Relaxed crystal structures

NpGaGe2 (P4/mmm), relaxed in r2SCAN:
{"group": "P4/mmm", "cell": {"a": 4.333, "c": 4.104}, "sites": [["Np", "1a", 0, 0, 0], ["Ga", "1c", 0.5, 0.5, 0], ["Ge", "2e", 0, 0.5, 0.5]]}

LuGaGe2 (P4/mmm), relaxed in r2SCAN:
{"group": "P4/mmm", "cell": {"a": 4.279, "c": 4.092}, "sites": [["Lu", "1a", 0, 0, 0], ["Ga", "1c", 0.5, 0.5, 0], ["Ge", "2e", 0, 0.5, 0.5]]}

LuZnGe2 (P4/mmm), relaxed in r2SCAN:
{"group": "P4/mmm", "cell": {"a": 4.274, "c": 3.98}, "sites": [["Lu", "1a", 0, 0, 0], ["Zn", "1c", 0.5, 0.5, 0], ["Ge", "2e", 0, 0.5, 0.5]]}

NpRh2Cu (P4/mmm), relaxed in r2SCAN:
{"group": "P4/mmm", "cell": {"a": 4.131, "c": 3.73}, "sites": [["Np", "1a", 0, 0, 0], ["Rh", "2e", 0, 0.5, 0.5], ["Cu", "1c", 0.5, 0.5, 0]]}

UZnGe2 (P4/mmm), relaxed in r2SCAN:
{"group": "P4/mmm", "cell": {"a": 4.329, "c": 4.058}, "sites": [["U", "1a", 0, 0, 0], ["Zn", "1c", 0.5, 0.5, 0], ["Ge", "2e", 0, 0.5, 0.5]]}

PaRu2Al (P4/mmm), relaxed in r2SCAN:
{"group": "P4/mmm", "cell": {"a": 4.345, "c": 3.541}, "sites": [["Pa", "1a", 0, 0, 0], ["Ru", "2e", 0, 0.5, 0.5], ["Al", "1c", 0.5, 0.5, 0]]}
